Relaxed structures: Ni(111) on TiO2(101) (anatase structure)

The metal film is strained to fit the substrate, and the learned potential PET-MAD placed it. DFT then relaxed the substrate's upper half and the film's two nearest planes, with the rest of the film rigid.

The substrate's slab alone (48 O and 24 Ti atoms), relaxed in r2SCAN+rVV10:
72
Lattice="2.6105 7.0857 0 -10.9216 0 0 0 0 27.9882" pbc="T T F"
O -5.457 2.01 5.5
O 0.004 2.01 5.5
O -4.152 5.553 5.5
O 1.309 5.553 5.5
O -8.109 0.976 6.119
O -2.649 0.976 6.119
O -6.804 4.519 6.119
O -1.343 4.519 6.119
Ti -6.967 2.567 6.312
Ti -1.506 2.567 6.312
Ti -5.662 6.11 6.312
Ti -0.201 6.11 6.312
O -8.807 3.245 6.902
O -3.347 3.245 6.902
O -7.502 6.788 6.902
O -2.041 6.788 6.902
Ti -9.807 1.602 6.95
Ti -4.346 1.602 6.95
Ti -8.501 5.145 6.95
Ti -3.04 5.145 6.95
O -6.124 2.257 7.853
O -0.663 2.257 7.853
O -4.819 5.8 7.853
O 0.642 5.8 7.853
O -9.477 1.48 8.957
O -4.016 1.48 8.957
O -8.172 5.023 8.957
O -2.711 5.023 8.957
Ti -5.701 2.1 9.723
Ti -0.24 2.1 9.723
Ti -4.395 5.643 9.723
Ti 1.065 5.643 9.723
O -6.702 0.457 9.87
O -1.241 0.457 9.87
O -5.396 4 9.87
O 0.064 4 9.87
O -7.457 2.747 10.398
O -1.996 2.747 10.398
O -6.152 6.29 10.398
O -0.691 6.29 10.398
Ti -8.494 1.117 10.512
Ti -3.033 1.117 10.512
Ti -7.189 4.66 10.512
Ti -1.728 4.66 10.512
O -10.136 1.723 11.332
O -4.675 1.723 11.332
O -8.831 5.266 11.332
O -3.37 5.266 11.332
O -8.03 0.947 12.423
O -2.569 0.947 12.423
O -6.725 4.49 12.423
O -1.264 4.49 12.423
Ti -9.769 1.587 13.365
Ti -4.309 1.588 13.365
O -9.473 3.49 13.384
O -4.013 3.49 13.384
Ti -8.464 5.13 13.365
Ti -3.003 5.13 13.365
O -8.168 7.033 13.384
O -2.707 7.033 13.384
Ti -7.159 0.626 13.938
Ti -1.698 0.626 13.938
Ti -5.854 4.169 13.938
Ti -0.393 4.169 13.938
O -6.024 2.22 14.149
O -0.563 2.22 14.149
O -4.719 5.763 14.149
O 0.742 5.763 14.149
O -8.663 1.18 14.79
O -3.202 1.18 14.79
O -7.358 4.723 14.79
O -1.897 4.723 14.79

The strained film alone (60 Ni atoms), relaxed in r2SCAN+rVV10:
60
Lattice="2.6105 7.0857 0 -10.9216 0 0 0 0 27.9882" pbc="T T F"
Ni -8.025 0.288 17.143
Ni -5.667 0.76 17.143
Ni -3.308 1.232 17.143
Ni -0.95 1.705 17.143
Ni -9.513 2.177 17.143
Ni -7.155 2.65 17.143
Ni -4.797 3.122 17.143
Ni -2.438 3.594 17.143
Ni -0.08 4.067 17.143
Ni -8.643 4.539 17.143
Ni -6.285 5.012 17.143
Ni -3.926 5.484 17.143
Ni -1.568 5.956 17.143
Ni 0.79 6.429 17.143
Ni -7.773 6.901 17.143
Ni -4.345 0.274 19.131
Ni -1.987 0.747 19.131
Ni 0.371 1.219 19.131
Ni -8.192 1.692 19.131
Ni -5.834 2.164 19.131
Ni -3.475 2.636 19.131
Ni -1.117 3.109 19.131
Ni 1.242 3.581 19.131
Ni -7.322 4.053 19.131
Ni -4.963 4.526 19.131
Ni -2.605 4.998 19.131
Ni -0.247 5.471 19.131
Ni 2.112 5.943 19.131
Ni -6.452 6.415 19.131
Ni -4.093 6.888 19.131
Ni -0.666 0.262 21.125
Ni -9.229 0.734 21.125
Ni -6.871 1.207 21.125
Ni -4.512 1.679 21.125
Ni -2.154 2.151 21.125
Ni 0.205 2.624 21.125
Ni -8.359 3.096 21.125
Ni -6 3.569 21.125
Ni -3.642 4.041 21.125
Ni -1.284 4.513 21.125
Ni 1.075 4.986 21.125
Ni -7.489 5.458 21.125
Ni -5.13 5.931 21.125
Ni -2.772 6.403 21.125
Ni -0.414 6.875 21.125
Ni -7.947 0.262 23.127
Ni -5.588 0.734 23.127
Ni -3.23 1.207 23.127
Ni -0.872 1.679 23.127
Ni -9.435 2.151 23.127
Ni -7.077 2.624 23.127
Ni -4.718 3.096 23.127
Ni -2.36 3.569 23.127
Ni -0.001 4.041 23.127
Ni -8.565 4.513 23.127
Ni -6.206 4.986 23.127
Ni -3.848 5.458 23.127
Ni -1.49 5.931 23.127
Ni 0.869 6.403 23.127
Ni -7.695 6.875 23.127
